Relaxed point defects in Sc6Ti20WC26 (Fm-3m)

Each is one defect in a periodic cell, named by the atoms that it adds and removes. Nearby atoms may have rearranged, and its site needn't be the most stable one. Unless it was free, the lattice is the bulk crystal's, which may come from another functional.

One C vacancy (C25Sc6Ti20W, net moment 1 μB), relaxed in r2SCAN:
52
Lattice="6.591 0 -6.591 -6.591 -6.591 0 0 6.591 -6.591" pbc="T T T"
C 2.238 2.242 -13.162
Ti 2.345 2.198 -10.984
Ti 4.4 4.398 -10.973
C 0 -2.224 -10.939
Sc 0 -0.019 -10.888
C 2.238 0.02 -10.94
C 0 -4.348 -8.815
C -2.194 -2.198 -8.789
Ti 0 -2.196 -8.787
C 2.194 -2.198 -8.789
Ti -2.202 0.009 -8.796
Ti 2.202 0.009 -8.796
C -2.183 2.193 -8.801
C 2.183 2.193 -8.801
Ti 4.4 2.209 -8.784
Ti 2.2 4.369 -8.813
C 0 0.012 -8.722
Ti 0 2.19 -8.688
C -2.238 -4.349 -6.571
Sc 0 -4.297 -6.61
Ti -2.202 -2.205 -6.582
Ti 2.202 -2.205 -6.582
C 0 -2.132 -6.579
Sc -4.294 -0.001 -6.592
C -2.126 0.001 -6.59
W 0 -0.006 -6.597
C 2.126 0.001 -6.59
Sc 4.294 -0.001 -6.592
C 0 2.135 -6.606
Ti -2.191 2.199 -6.592
Ti 2.191 2.199 -6.592
Sc 0 4.314 -6.589
C -2.238 4.35 -6.591
C 2.238 4.35 -6.591
C 0 -0.015 -4.456
Ti -2.345 -4.393 -4.393
Ti -4.4 -2.193 -4.382
C -2.183 -2.21 -4.398
C 2.183 -2.21 -4.398
Ti 0 -2.097 -4.401
Ti -2.191 -0.001 -4.392
Ti 2.191 -0.001 -4.392
C -2.196 2.198 -4.393
Ti 0 2.209 -4.382
C 2.196 2.198 -4.393
C -2.238 -6.571 -4.349
C 0 -2.274 -2.274
Sc 0 0.002 -2.277
Ti -4.4 -4.382 -2.193
Ti -2.2 -2.222 -2.222
C -2.238 0 -2.241
C 2.238 0 -2.241
